Relaxed structures: In0.75Al0.25As/In0.25Al0.75As0.375Sb0.625 on In0.75Al0.25As(001)

Each layer is strained to the substrate's lattice, and an alloy is one quasirandom cell.

A superlattice of the two layers (Al24As35In24Sb13), relaxed in r2SCAN:
96
Lattice="8.4584 0 0 0 8.4584 0 0 0 36.3692" pbc="T T T"
In 8.443 4.26 0.578
Al 4.233 4.355 0.606
In 4.229 8.369 0.663
In 8.445 8.432 0.669
As 2.216 4.271 2.049
As 6.231 4.283 2.062
As 2.12 8.436 2.2
As 6.326 8.429 2.209
In 6.272 2.157 3.65
In 2.181 2.156 3.655
In 2.161 6.317 3.744
In 6.296 6.318 3.737
As 8.453 2.14 5.112
As 8.446 6.332 5.218
As 4.23 2.129 5.33
As 4.244 6.341 5.396
Al 4.243 0.029 6.707
In 8.431 0.041 6.705
Al 4.244 4.211 6.708
In 8.431 4.199 6.717
As 2.222 0.008 8.117
As 2.216 4.224 8.091
As 6.221 0.108 8.207
As 6.23 4.127 8.183
In 2.173 2.134 9.664
Al 6.281 2.137 9.658
In 2.179 6.326 9.656
In 6.282 6.329 9.654
As 8.356 2.126 11.017
As 0.001 6.336 11.117
As 4.332 2.224 11.198
As 4.232 6.238 11.301
In 8.44 0.03 12.611
In 4.246 0.031 12.674
Al 4.249 4.201 12.707
In 8.442 4.201 12.652
As 2.203 4.194 14.125
As 2.096 0.026 14.165
As 6.363 0.019 14.198
As 6.258 4.203 14.159
In 2.133 6.343 15.683
In 6.333 6.344 15.694
In 2.118 2.106 15.755
In 6.345 2.106 15.771
As 4.226 2.065 17.341
As 4.24 6.373 17.282
As 8.455 6.363 17.252
As 0.008 2.086 17.351
Al 4.247 4.235 18.548
Al 8.447 4.261 18.563
Al 4.24 8.427 18.713
Al 8.455 8.41 18.704
Sb 6.337 4.234 20.142
Sb 2.128 4.333 20.079
As 2.123 8.34 20.052
As 6.343 8.434 20.111
In 2.089 2.015 21.59
Al 6.389 1.993 21.575
Al 6.328 6.448 21.619
Al 2.143 6.451 21.652
As 8.447 6.385 22.909
As 8.358 2.08 23.014
As 4.257 6.389 23.076
Sb 4.327 2.094 23.255
In 8.412 4.261 24.495
Al 4.265 4.409 24.618
In 8.414 8.43 24.553
Al 4.261 8.299 24.656
Sb 2.153 4.364 26.208
Sb 2.158 8.325 26.214
Sb 6.296 4.278 26.326
Sb 6.289 8.407 26.324
In 2.155 2.104 27.82
Al 6.321 2.095 27.847
Al 2.013 6.361 27.951
Al 6.449 6.361 27.957
Sb 4.241 6.374 29.437
As 8.451 6.399 29.409
Sb 8.391 2.068 29.488
Sb 4.316 2.054 29.558
Al 8.43 4.371 30.815
Al 4.27 4.251 30.982
Al 8.443 8.318 31.032
Al 4.258 8.395 31.158
Sb 2.067 4.349 32.395
As 2.091 8.306 32.424
Sb 6.41 4.266 32.512
As 6.383 8.388 32.526
In 2.004 2.024 33.904
Al 6.461 2 33.922
Al 2.118 6.421 34.034
Al 6.349 6.424 34.063
As 4.224 6.293 35.412
As 0.011 6.391 35.378
As 8.362 2.07 35.463
Sb 4.31 2.183 35.451
